Relaxed structures from a DFT study of an O vacancy near the interface of SiO2 on Si0.5Ge0.5(001) strained to Si

They can include metastable forms and reference structures, such as a clean host or a free molecule. Learned potentials proposed many of the starting structures, and made any amorphous part.

A periodic cell (Ge44H6O68Si89), relaxed in r2SCAN:
207
Lattice="10.8886 0 0 0 10.8886 0 0.5626 0.159 30.5215" pbc="T T T"
O 8.335 2.813 0.2
O 2.907 8.132 0.224
Si 1.361 0.673 0.465
Si 4.341 4.181 0.6
Si 7.269 1.657 0.708
Si 1.684 7.176 0.747
Si 4.026 9.274 0.698
Si 9.475 3.841 0.813
Si 7.468 7.16 0.948
Si 9.051 8.911 0.966
Ge 0.17 2.399 1.83
Si 2.735 5.347 1.864
Ge 5.685 2.833 2.037
Ge 5.616 8.13 2.024
Si 8.216 10.836 2.037
Si 2.863 10.779 2.064
Si 8.335 5.371 2.187
Ge 0.101 8.179 2.205
Si 1.474 3.91 3.274
Ge 4.124 6.73 3.342
Ge 9.633 1.262 3.433
Ge 4.229 1.373 3.358
Si 1.505 9.543 3.537
Si 6.879 9.533 3.479
Si 6.955 4.1 3.561
Ge 9.702 6.69 3.592
Si 2.865 2.728 4.765
Si 8.324 2.698 4.84
Si 2.852 8.13 4.818
Si 8.289 8.179 4.835
Ge 0.192 5.231 4.863
Ge 5.497 5.414 4.87
Ge 0.1 10.839 4.921
Ge 5.523 10.86 4.872
Ge 6.971 1.336 6.247
Ge 1.525 1.374 6.23
Si 4.152 4.044 6.249
Ge 1.552 6.72 6.227
Ge 6.934 6.813 6.239
Si 4.15 9.484 6.245
Si 9.638 3.994 6.28
Si 9.604 9.478 6.282
Ge 5.58 2.736 7.638
Si 8.278 5.381 7.61
Ge 11.024 8.124 7.623
Si 2.818 10.835 7.626
Ge 0.143 2.708 7.699
Si 2.857 5.378 7.68
Ge 5.561 8.196 7.668
Si 8.28 10.831 7.671
Ge 4.167 1.339 9.011
Ge 9.623 6.747 9.026
Si 1.494 9.494 9.035
Ge 9.62 1.317 9.089
Si 1.522 4.057 9.083
Si 6.964 4.072 9.052
Ge 4.188 6.783 9.077
Si 6.935 9.528 9.08
Si 8.288 8.148 10.407
Si 2.877 2.724 10.454
Si 8.287 2.741 10.472
Ge 5.595 5.397 10.477
Ge 11.009 5.376 10.461
Si 2.837 8.193 10.454
Ge 11.016 10.808 10.48
Ge 5.534 10.882 10.456
Ge 1.518 6.776 11.849
Si 9.584 9.464 11.826
Ge 1.549 1.335 11.854
Ge 6.895 1.399 11.878
Si 4.206 4.061 11.871
Si 9.64 4.057 11.884
Ge 6.992 6.799 11.875
Si 4.15 9.559 11.857
Si 2.895 5.412 13.249
Ge 10.95 8.115 13.223
Ge 5.571 8.239 13.197
Si 8.207 10.802 13.17
Ge 11.055 2.718 13.254
Si 8.327 5.407 13.292
Si 2.853 10.878 13.327
Ge 5.547 2.792 13.377
Ge 9.59 1.246 14.5
Si 1.572 4.076 14.64
Ge 4.252 6.85 14.623
Si 1.45 9.444 14.569
Si 7.001 4.148 14.745
Si 6.895 9.544 14.665
Ge 4.158 1.392 14.822
Ge 9.626 6.779 14.758
Si 10.922 10.726 15.866
Si 8.361 2.661 15.959
Si 2.807 8.178 15.978
Ge 11.119 5.393 16.081
Ge 5.802 5.717 16.117
Si 8.246 8.24 16.064
Si 3.008 3.002 16.201
Ge 5.608 10.896 16.179
O 1.06 0.885 16.595
Si 10.062 3.622 17.229
Si 4.222 4.599 17.347
Si 7.307 1.175 17.425
Si 1.826 6.582 17.384
Si 3.975 9.623 17.376
Si 9.419 9.753 17.353
Si 0.788 2.029 17.713
O 2.286 2.672 17.691
Ge 6.924 7.201 17.756
O 3.057 5.628 17.899
O 8.402 10.932 17.904
H 3.046 10.581 18.036
O 5 3.954 18.618
H 9.629 4.003 18.583
O 6.811 2.016 18.731
O 1.106 7.21 18.699
O 9.984 8.952 18.667
Si 5.351 8.582 18.901
O 11.198 1.293 19.063
Si 6.317 3.417 19.381
O 7.532 4.501 19.387
O 9.585 6.389 19.388
Si 10.616 7.649 19.409
Si 8 6.048 19.62
O 5.998 9.839 19.758
O 4.755 7.538 20.022
Si 10.925 1.214 20.649
O 5.868 3.164 20.89
O 10.974 8.088 20.916
O 9.337 1.146 21.012
O 0.709 10.709 21.14
O 7.755 6.398 21.196
O 4.757 0.81 21.299
O 0.697 2.508 21.319
Si 5.692 10.395 21.262
O 3.31 2.886 21.6
Si 4.544 7.678 21.631
Si 4.805 2.35 21.791
Si 10.945 9.409 21.846
O 1.639 4.861 21.869
O 3.025 7.228 21.945
O 7.084 10.822 21.937
O 4.887 9.214 22.038
Si 8.631 0.261 22.194
Si 1.847 3.265 22.16
O 9.403 9.725 22.225
O 5.54 6.725 22.457
Si 7.058 6.228 22.663
Si 2.335 6.01 22.765
O 7.047 4.688 23.16
O 0.884 9.125 23.187
O 5.375 2.556 23.289
O 8.808 1.045 23.582
O 3.501 5.28 23.605
O 1.821 2.84 23.713
O 1.219 6.584 23.771
O 7.774 7.163 23.784
Si 6.303 3.599 24.123
Si 0.728 8.006 24.331
H 1.123 3 24.358
O 10.1 7.856 24.797
O 7.378 2.762 24.965
Si 8.279 1.418 25.073
Si 4.044 5.318 25.114
O 5.362 4.397 25.171
Si 8.603 7.422 25.157
O 7.287 0.187 25.531
O 4.438 6.839 25.509
O 1.668 8.463 25.538
O 9.535 1.673 26.025
O 8.595 6.046 26.005
O 2.877 4.841 26.097
O 8.04 8.614 26.102
O 5.538 9.061 26.259
Si 6.981 9.787 26.445
O 0.774 3.261 26.506
H 2.617 10.607 26.546
Si 4.735 7.758 26.797
Si 2.191 9.238 26.83
Si 2.038 3.983 27.162
Si 10.318 2.457 27.327
O 9.361 3.876 27.392
Si 8.947 5.395 27.442
O 3.377 8.336 27.474
O 3.067 2.909 27.818
O 5.463 6.843 27.925
O 0.96 9.255 27.904
O 5.431 4.122 27.978
O 6.972 10.309 27.989
O 10.16 6.333 28.105
O 5.173 1.436 28.301
O 1.655 5.099 28.338
O 7.651 5.53 28.409
Si 4.506 2.898 28.524
Si 6.063 5.492 28.589
Si 6.109 0.314 29.016
Si 11.364 5.894 29.065
Si 0.657 9.13 29.444
H 2.426 1.535 29.8
O 1.183 7.369 29.772
O 7.152 1.122 29.939
O 10.004 9.128 29.853
O 5.169 10.204 29.901
H 7.84 7.142 30.018
O 4.292 3.191 30.122
O 5.698 5.444 30.19
O 10.799 5.03 30.296
O 1.383 10.242 30.358

A periodic cell (Ge44H6O68Si89, charge +2), relaxed in r2SCAN:
207
Lattice="10.8886 0 0 0 10.8886 0 0.5626 0.159 30.5215" pbc="T T T"
O 8.386 2.587 0.209
O 2.99 7.925 0.201
Si 4.302 4.085 0.705
Si 1.714 6.967 0.659
Si 3.987 9.163 0.653
Si 7.27 1.487 0.751
Si 9.415 3.753 0.755
Si 7.55 7.326 0.752
Si 9.237 9.048 0.817
Si 1.283 1.135 0.94
Ge 5.709 2.737 2.035
Si 2.81 5.353 1.986
Si 8.32 5.448 1.973
Ge 5.69 8.178 1.988
Si 2.858 10.73 2.04
Ge 0.182 8.131 2.056
Si 8.303 10.784 2.1
Ge 0.139 2.742 2.151
Ge 4.229 1.331 3.376
Ge 4.25 6.74 3.356
Ge 9.666 1.23 3.519
Si 1.567 4.067 3.502
Si 7.017 4.118 3.451
Ge 9.71 6.705 3.467
Si 1.494 9.477 3.509
Si 6.927 9.524 3.512
Si 2.911 2.699 4.834
Si 8.356 2.749 4.827
Si 2.926 8.139 4.799
Si 8.328 8.146 4.82
Ge 0.174 5.363 4.924
Ge 5.59 5.391 4.857
Ge 0.165 10.797 4.948
Ge 5.559 10.857 4.89
Ge 7.002 1.372 6.238
Ge 1.563 1.348 6.27
Si 4.221 4.047 6.257
Si 9.666 4.024 6.293
Ge 1.59 6.795 6.254
Ge 6.992 6.792 6.251
Si 4.187 9.486 6.26
Si 9.629 9.457 6.285
Si 8.315 5.383 7.646
Ge 0.169 2.712 7.698
Ge 5.624 2.749 7.668
Si 2.893 5.391 7.663
Ge 0.173 8.16 7.666
Ge 5.6 8.182 7.664
Si 2.863 10.825 7.66
Si 8.309 10.843 7.653
Ge 4.208 1.341 9.028
Ge 9.667 6.75 9.045
Ge 9.644 1.321 9.089
Si 1.559 4.064 9.072
Si 7 4.079 9.084
Ge 4.218 6.785 9.082
Si 1.529 9.512 9.077
Si 6.966 9.533 9.068
Si 8.318 8.158 10.404
Si 2.908 2.733 10.455
Si 8.32 2.739 10.489
Ge 5.618 5.404 10.493
Ge 11.05 5.372 10.469
Si 2.87 8.19 10.472
Ge 11.04 10.828 10.499
Ge 5.57 10.877 10.463
Si 9.606 9.47 11.831
Ge 1.576 1.353 11.865
Ge 6.922 1.398 11.887
Si 4.23 4.064 11.881
Si 9.676 4.059 11.896
Ge 1.549 6.771 11.862
Ge 7.021 6.812 11.879
Si 4.182 9.563 11.868
Ge 10.968 8.111 13.22
Ge 5.602 8.244 13.209
Si 8.229 10.802 13.178
Ge 11.083 2.725 13.275
Si 2.918 5.406 13.265
Si 8.354 5.414 13.294
Si 2.878 10.886 13.331
Ge 5.571 2.792 13.382
Ge 9.607 1.248 14.506
Ge 4.276 6.851 14.623
Si 1.462 9.446 14.557
Si 1.597 4.077 14.665
Si 7.028 4.15 14.746
Si 6.923 9.55 14.679
Ge 4.179 1.401 14.83
Ge 9.648 6.782 14.768
Si 10.94 10.726 15.863
Si 8.382 2.664 15.968
Si 2.811 8.172 15.96
Ge 11.135 5.393 16.097
Ge 5.819 5.713 16.114
Si 8.277 8.251 16.079
Si 3.028 2.996 16.228
Ge 5.628 10.902 16.183
O 1.086 0.902 16.559
Si 10.081 3.621 17.248
Si 3.971 9.625 17.342
Si 7.324 1.182 17.436
Si 4.237 4.608 17.357
Si 1.841 6.589 17.39
Si 9.445 9.767 17.378
Si 0.805 2.014 17.705
O 2.303 2.655 17.72
Ge 6.936 7.205 17.751
O 3.076 5.642 17.91
O 8.417 10.94 17.928
H 3.052 10.574 18.032
O 5.022 3.983 18.641
H 9.646 3.999 18.605
O 6.831 2.029 18.748
O 1.127 7.225 18.709
O 10.006 8.98 18.709
Si 5.329 8.578 18.865
O 11.204 1.206 19.026
Si 6.336 3.432 19.388
O 7.551 4.512 19.442
O 9.607 6.42 19.444
Si 10.649 7.673 19.431
Si 8.016 6.071 19.611
O 5.929 9.865 19.727
O 4.722 7.553 20.008
Si 10.922 1.22 20.605
O 5.856 3.158 20.898
O 11.052 8.119 20.938
O 9.335 1.15 21
O 0.652 2.589 21.176
O 7.728 6.452 21.187
Si 5.639 10.409 21.225
O 0.722 10.771 21.222
O 4.698 0.824 21.332
O 3.257 2.953 21.583
Si 4.519 7.696 21.606
Si 4.744 2.38 21.758
O 1.585 4.956 21.863
Si 10.977 9.431 21.872
O 7.055 10.821 21.873
O 3.003 7.274 21.975
O 4.882 9.22 22.038
Si 8.606 0.215 22.108
Si 1.761 3.341 22.055
O 9.407 9.706 22.2
O 5.477 6.702 22.442
Si 7.007 6.242 22.616
Si 2.317 6.061 22.783
O 7.04 4.693 23.124
O 5.263 2.616 23.29
O 0.872 9.161 23.257
O 8.706 0.954 23.559
O 1.453 2.886 23.59
O 3.463 5.24 23.597
O 7.66 7.163 23.79
O 1.326 6.648 23.914
Si 6.241 3.647 24.063
H 2.089 3.172 24.254
Si 0.696 8.048 24.402
O 10.04 7.767 24.684
Si 7.968 1.284 24.928
O 7.305 2.746 24.906
Si 3.93 5.158 25.124
Si 8.538 7.475 25.098
O 5.388 4.478 25.166
O 6.952 0.139 25.428
O 2.819 4.171 25.816
O 3.972 6.602 25.829
O 1.376 8.559 25.763
O 9.25 1.487 26.017
O 8.038 8.737 25.984
O 8.501 6.175 26.079
H 2.917 10.557 26.074
O 5.474 8.781 26.18
Si 6.803 9.695 26.365
Si 10.061 2.716 26.535
O 0.736 2.704 26.59
Si 2.218 9.477 26.777
Si 4.537 7.665 26.91
Si 2.019 3.647 27.094
O 9.323 3.951 27.11
Si 8.838 5.5 27.48
O 3.286 8.489 27.534
O 1.449 4.898 27.908
O 1.197 10.16 27.856
O 6.83 10.257 27.883
O 2.941 2.661 27.953
O 5.179 4.096 28.011
O 5.344 6.799 28.031
O 10.078 6.201 28.262
O 5.183 1.423 28.403
O 7.517 5.325 28.369
Si 4.401 2.81 28.643
Si 5.919 5.412 28.642
Si 6.077 0.216 29.034
Si 11.39 5.584 29.03
Si 0.919 10.184 29.441
O 1.403 6.648 29.841
H 7.766 7.291 29.846
O 10.304 9.711 29.819
O 5.099 10.097 29.839
O 7.205 0.897 29.961
O 10.822 4.402 29.962
O 1.15 0.816 30.069
H 1.907 9.358 30.106
O 4.133 3.127 30.218
O 5.66 5.317 30.241

A periodic cell (Ge44H6O68Si89, charge +1, net moment 1 μB), relaxed in r2SCAN:
207
Lattice="10.8886 0 0 0 10.8886 0 0.5626 0.159 30.5215" pbc="T T T"
O 2.867 8.18 0.093
O 8.383 2.687 0.223
Si 1.699 7.096 0.527
Si 4.442 4.13 0.601
Si 7.526 7.456 0.648
Si 9.181 9.254 0.616
Si 3.914 9.369 0.564
Si 1.297 1.452 0.662
Si 7.283 1.564 0.736
Si 9.433 3.816 0.826
Si 2.807 5.396 1.815
Si 2.745 0.049 1.909
Si 8.293 5.574 1.917
Ge 0.137 8.287 1.876
Ge 5.623 8.278 1.875
Ge 5.737 2.817 2.054
Si 8.289 10.858 2.102
Ge 0.048 2.68 2.224
Ge 4.213 6.79 3.237
Ge 4.185 1.411 3.302
Si 1.526 4.128 3.369
Si 7.033 4.215 3.43
Ge 9.704 6.853 3.355
Si 1.48 9.593 3.364
Si 6.873 9.581 3.438
Ge 9.591 1.291 3.575
Si 2.876 8.209 4.688
Ge 5.514 0.041 4.824
Si 2.878 2.796 4.763
Ge 0.161 5.457 4.808
Ge 5.553 5.474 4.798
Si 8.3 8.225 4.764
Si 8.304 2.815 4.854
Ge 0.147 10.825 4.909
Ge 1.546 1.407 6.197
Ge 6.937 1.427 6.216
Si 4.193 4.116 6.199
Si 9.669 4.114 6.227
Ge 1.566 6.858 6.173
Ge 6.973 6.851 6.192
Si 4.152 9.536 6.178
Si 9.606 9.511 6.246
Ge 0.156 2.773 7.645
Ge 5.569 2.803 7.645
Si 8.3 5.439 7.609
Si 2.864 5.455 7.615
Ge 0.146 8.195 7.627
Ge 5.57 8.24 7.612
Si 2.84 10.876 7.61
Si 8.278 10.899 7.621
Ge 4.175 1.381 9.001
Ge 9.628 1.377 9.041
Si 1.548 4.108 9.03
Si 6.981 4.118 9.039
Ge 4.201 6.833 9.037
Ge 9.649 6.792 9.018
Si 1.509 9.552 9.027
Si 6.945 9.573 9.03
Si 2.881 2.768 10.443
Ge 11.034 5.404 10.449
Si 2.85 8.228 10.447
Si 8.296 8.194 10.389
Ge 5.55 10.914 10.443
Si 8.298 2.775 10.467
Ge 5.6 5.441 10.464
Ge 11.02 10.868 10.466
Ge 1.558 1.375 11.845
Ge 1.541 6.796 11.842
Si 9.597 9.501 11.81
Si 4.169 9.588 11.848
Ge 6.912 1.42 11.872
Si 4.222 4.09 11.86
Si 9.662 4.084 11.873
Ge 7.005 6.833 11.86
Ge 10.958 8.133 13.216
Ge 5.582 8.258 13.205
Si 8.218 10.818 13.178
Ge 11.064 2.74 13.268
Si 2.912 5.428 13.261
Si 8.34 5.431 13.287
Si 2.863 10.904 13.323
Ge 5.557 2.808 13.38
Ge 9.604 1.257 14.507
Ge 4.272 6.86 14.634
Si 1.465 9.456 14.56
Si 1.594 4.082 14.653
Si 7.021 4.16 14.745
Si 6.915 9.546 14.676
Ge 4.17 1.401 14.83
Ge 9.642 6.788 14.764
Si 10.933 10.725 15.871
Si 8.374 2.666 15.974
Si 2.811 8.181 15.981
Ge 11.13 5.388 16.095
Ge 5.818 5.715 16.136
Si 8.259 8.235 16.094
Si 3.018 2.998 16.234
Ge 5.615 10.888 16.189
O 1.073 0.894 16.582
Si 10.079 3.613 17.255
Si 7.316 1.168 17.429
Si 4.237 4.598 17.375
Si 1.834 6.584 17.396
Si 3.989 9.601 17.39
Si 9.439 9.749 17.381
Si 0.798 1.999 17.74
O 2.291 2.657 17.719
Ge 6.952 7.175 17.799
O 3.072 5.638 17.909
O 8.415 10.931 17.914
H 3.068 10.561 18.061
H 9.648 4.014 18.604
O 6.804 2.001 18.731
O 5.016 3.969 18.656
O 1.115 7.21 18.711
O 9.998 8.953 18.701
Si 5.355 8.548 18.931
O 11.212 1.195 19.06
Si 6.323 3.392 19.409
O 7.55 4.462 19.427
O 9.607 6.402 19.465
Si 10.645 7.66 19.453
Si 8.031 6.006 19.678
O 5.972 9.832 19.77
O 4.778 7.511 20.07
Si 10.947 1.222 20.657
O 5.864 3.085 20.909
O 11.061 8.118 20.942
O 9.361 1.176 21.04
O 0.713 2.59 21.178
O 4.673 0.757 21.323
O 7.786 6.285 21.27
Si 5.68 10.386 21.275
O 0.723 10.754 21.264
O 3.293 2.946 21.571
Si 4.606 7.634 21.687
Si 4.748 2.31 21.783
O 1.627 4.949 21.937
Si 10.949 9.415 21.904
O 7.069 10.902 21.895
Si 1.809 3.328 22.1
O 3.082 7.243 22.05
O 4.997 9.159 22.098
O 9.368 9.691 22.146
Si 8.63 0.242 22.161
O 5.56 6.613 22.49
Si 7.056 6.049 22.708
Si 2.366 6.045 22.87
O 7.043 4.488 23.164
O 5.266 2.475 23.31
O 0.785 9.124 23.306
O 8.808 0.926 23.61
O 1.519 2.8 23.596
O 3.498 5.205 23.667
O 7.74 6.896 23.907
O 1.375 6.666 23.978
Si 6.263 3.446 24.145
H 1.999 3.177 24.341
Si 0.677 8.029 24.487
O 10.042 7.681 24.811
O 7.26 2.504 25.008
Si 8.139 1.139 25.06
O 5.392 4.331 25.19
Si 3.953 5.057 25.2
Si 8.614 7.122 25.249
O 7.233 10.717 25.425
O 2.805 4.092 25.847
O 1.364 8.615 25.808
O 4.03 6.508 25.901
O 8.77 5.695 26.031
O 9.338 1.305 26.147
O 7.963 8.255 26.224
O 5.451 8.791 26.201
H 2.9 10.588 26.261
Si 6.912 9.476 26.426
O 0.818 2.553 26.764
Si 4.543 7.651 26.932
Si 2.174 9.486 26.9
Si 2.088 3.473 27.158
Si 10.222 2.055 27.284
Si 9.016 5.068 27.509
O 9.429 3.485 27.578
O 3.263 8.438 27.557
O 3.179 2.557 27.921
O 5.285 4.185 27.903
O 6.961 10.117 27.929
O 5.448 6.857 28.038
O 1.123 10.127 27.971
O 1.679 4.717 28.097
O 5.509 1.468 28.159
O 10.216 5.951 28.193
O 7.639 5.287 28.334
Si 4.664 2.805 28.497
Si 6.056 5.456 28.581
Si 11.002 0.197 28.835
Si 6.212 0.233 28.949
Si 0.632 5.495 29.04
O 9.97 10.064 29.624
O 1.435 6.723 29.729
H 7.762 7.34 29.752
O 5.094 10.272 29.768
O 0.971 0.863 30.042
O 7.281 0.912 29.959
O 4.615 3.056 30.099
O 10.989 4.459 30.156
O 5.79 5.397 30.192
H 2.571 2.696 30.513

A periodic cell (Ge44H6O68Si89, charge +1, net moment 1 μB), relaxed in r2SCAN:
207
Lattice="10.8886 0 0 0 10.8886 0 0.5626 0.159 30.5215" pbc="T T T"
O 8.376 2.608 0.226
O 2.992 7.954 0.204
Si 1.427 1.323 0.658
Si 4.383 4.129 0.694
Si 1.73 6.985 0.672
Si 3.958 9.217 0.673
Si 7.282 1.493 0.779
Si 9.428 3.747 0.802
Si 7.533 7.323 0.797
Si 9.221 9.035 0.857
Si 2.825 5.345 1.967
Si 8.311 5.441 2.007
Ge 5.662 8.2 1.996
Si 2.748 10.778 1.976
Ge 0.145 2.646 2.123
Ge 5.715 2.741 2.061
Ge 0.182 8.127 2.076
Si 8.305 10.789 2.132
Ge 4.178 1.315 3.332
Si 1.536 4.04 3.447
Ge 4.232 6.747 3.358
Ge 9.655 1.261 3.533
Si 7.012 4.113 3.485
Ge 9.704 6.706 3.484
Si 1.503 9.496 3.495
Si 6.911 9.53 3.52
Si 2.893 2.703 4.805
Si 2.899 8.14 4.798
Si 8.317 8.151 4.826
Si 8.337 2.734 4.856
Ge 0.175 5.342 4.907
Ge 5.57 5.396 4.862
Ge 0.145 10.794 4.937
Ge 5.522 10.868 4.872
Ge 6.964 1.368 6.244
Si 4.195 4.042 6.248
Ge 1.575 6.782 6.246
Ge 1.551 1.346 6.251
Si 9.66 4.021 6.293
Ge 6.98 6.792 6.251
Si 4.171 9.485 6.252
Si 9.619 9.463 6.285
Si 8.306 5.381 7.644
Si 8.286 10.84 7.649
Ge 0.163 2.706 7.691
Ge 5.595 2.748 7.667
Si 2.875 5.384 7.66
Ge 0.158 8.152 7.657
Ge 5.586 8.185 7.659
Si 2.846 10.827 7.651
Ge 4.185 1.341 9.027
Ge 9.653 6.751 9.044
Ge 9.629 1.32 9.08
Si 1.546 4.057 9.072
Si 6.983 4.076 9.076
Ge 4.204 6.783 9.073
Si 1.514 9.508 9.066
Si 6.952 9.53 9.069
Si 8.304 8.155 10.406
Si 2.89 2.727 10.459
Si 8.306 2.738 10.482
Ge 5.604 5.403 10.486
Ge 11.035 5.369 10.464
Si 2.857 8.189 10.464
Ge 11.024 10.825 10.49
Ge 5.553 10.877 10.458
Si 9.594 9.47 11.828
Ge 1.558 1.347 11.864
Ge 6.91 1.394 11.881
Si 4.218 4.061 11.876
Si 9.661 4.056 11.89
Ge 1.537 6.768 11.855
Ge 7.006 6.807 11.876
Si 4.168 9.561 11.864
Ge 10.959 8.11 13.214
Ge 5.588 8.242 13.205
Si 8.216 10.8 13.176
Ge 11.067 2.721 13.272
Si 2.906 5.405 13.261
Si 8.341 5.41 13.291
Si 2.863 10.881 13.329
Ge 5.559 2.788 13.377
Ge 9.594 1.246 14.506
Ge 4.263 6.85 14.62
Si 1.451 9.441 14.558
Si 1.585 4.074 14.659
Si 7.015 4.145 14.742
Si 6.909 9.546 14.675
Ge 4.167 1.397 14.826
Ge 9.637 6.78 14.76
Si 10.929 10.723 15.861
Si 8.367 2.661 15.969
Si 2.802 8.17 15.963
Ge 11.125 5.394 16.09
Ge 5.808 5.709 16.111
Si 8.268 8.248 16.074
Si 3.018 2.995 16.22
Ge 5.616 10.899 16.183
O 1.077 0.894 16.562
Si 10.069 3.622 17.239
Si 3.967 9.618 17.35
Si 7.312 1.176 17.435
Si 4.227 4.605 17.352
Si 1.832 6.584 17.386
Si 9.433 9.763 17.372
Si 0.793 2.018 17.694
O 2.292 2.656 17.715
Ge 6.931 7.198 17.746
O 3.066 5.636 17.912
O 8.406 10.935 17.93
H 3.05 10.563 18.049
O 5.01 3.975 18.638
H 9.646 3.995 18.602
O 1.119 7.219 18.708
O 9.995 8.974 18.705
O 6.819 2.02 18.752
Si 5.332 8.57 18.868
O 11.188 1.222 19.02
Si 6.324 3.425 19.385
O 7.542 4.503 19.437
O 9.6 6.415 19.444
Si 10.64 7.669 19.426
Si 8.008 6.063 19.608
O 5.942 9.852 19.733
O 4.731 7.545 20.017
Si 10.922 1.227 20.601
O 5.846 3.155 20.897
O 11.046 8.12 20.932
O 9.339 1.162 21.01
O 0.663 2.587 21.18
O 7.727 6.432 21.189
Si 5.655 10.398 21.23
O 0.726 10.772 21.197
O 4.707 0.809 21.33
O 3.26 2.929 21.613
Si 4.532 7.686 21.616
Si 4.751 2.363 21.766
O 1.606 4.955 21.838
Si 10.988 9.436 21.86
O 7.068 10.823 21.878
O 3.011 7.279 21.981
O 4.908 9.207 22.049
Si 8.617 0.224 22.121
Si 1.765 3.343 22.062
O 9.422 9.718 22.202
O 5.482 6.682 22.449
Si 7.013 6.219 22.622
Si 2.311 6.064 22.775
O 7.049 4.67 23.128
O 0.907 9.174 23.23
O 5.288 2.585 23.292
O 8.718 0.964 23.569
O 1.433 2.918 23.601
O 3.447 5.248 23.604
O 7.673 7.141 23.79
O 1.28 6.645 23.872
Si 6.251 3.625 24.073
H 2.046 3.23 24.275
Si 0.703 8.064 24.377
O 10.031 7.86 24.648
O 7.309 2.731 24.931
Si 8 1.28 24.954
Si 3.93 5.165 25.128
Si 8.562 7.461 25.092
O 5.379 4.463 25.15
O 7.013 11.002 25.455
O 1.418 8.534 25.728
O 2.805 4.2 25.822
O 4.004 6.613 25.817
O 9.294 1.491 26.025
O 8.622 6.128 26.023
O 8.012 8.665 26.024
O 5.454 8.823 26.188
H 2.877 10.561 26.152
Si 6.818 9.678 26.399
O 0.787 2.679 26.636
Si 10.112 2.699 26.58
Si 2.19 9.444 26.809
Si 4.544 7.679 26.913
Si 2.069 3.637 27.129
O 9.366 3.934 27.144
Si 8.912 5.505 27.463
O 3.275 8.461 27.545
O 3.053 2.668 27.926
O 1.112 10.047 27.863
O 6.865 10.229 27.915
O 5.277 4.132 27.965
O 1.497 4.859 27.976
O 5.381 6.828 28.016
O 10.154 6.214 28.223
O 7.578 5.396 28.333
O 5.286 1.442 28.351
Si 4.518 2.835 28.608
Si 5.984 5.451 28.629
Si 6.11 0.219 29.05
Si 11.421 5.588 29.061
Si 0.852 10.183 29.458
O 1.429 6.666 29.847
O 10.252 9.658 29.84
O 5.095 10.133 29.845
H 7.785 7.295 29.881
O 1.038 0.833 29.967
O 7.231 0.892 29.984
O 10.793 4.446 29.994
H 1.861 9.398 30.148
O 4.305 3.174 30.168
O 5.741 5.367 30.228
